Relaxed point defects in CaSr3Bi12 (Im-3m)

Each is one defect in a periodic cell, named by the atoms that it adds and removes. Nearby atoms may have rearranged, and its site needn't be the most stable one. Unless it was free, the lattice is the bulk crystal's, which may come from another functional.

One interstitial H atom (Bi24Ca2HSr6), relaxed in r2SCAN+rVV10 with the lattice free:
33
Lattice="-9.92 -0.0068 0.0068 -0.0068 -10.0726 0.0383 -0.0069 -0.038 10.0726" pbc="T T T"
Bi -7.474 -2.519 0.027
Bi -7.477 -0.049 2.391
Bi -0.018 -7.614 2.462
Bi -4.916 -7.542 2.529
Bi -2.506 -5.057 2.544
Bi -7.39 -5.021 2.529
Bi -0.016 -2.49 2.482
Bi -2.438 -0.014 2.526
Bi -4.929 -2.56 2.551
Bi -7.398 -7.431 4.83
Ca -4.909 -5.066 5.028
Sr -0.027 -5.066 5.023
Bi -7.387 -2.658 5
Bi -2.506 -2.515 5.027
Sr -9.804 -10.079 5.088
Sr -5.074 -10.071 5.08
Bi -2.51 -7.578 5.08
H -7.439 -9.292 5.867
Bi -4.959 -7.541 7.539
Bi -7.403 -5.108 7.522
Bi -2.511 -5.057 7.522
Bi -4.933 -2.617 7.5
Bi -2.448 -10.072 7.574
Bi -9.919 -7.62 7.618
Bi -0.035 -2.551 7.572
Bi -7.473 -0.257 7.689
Sr -4.925 -0.057 10.048
Ca -0.042 -0.052 10.048
Bi -7.475 -7.637 10.051
Bi -2.447 -7.63 10.095
Sr -9.925 -5.091 10.078
Sr -4.953 -5.081 10.068
Bi -2.445 -2.535 10.057
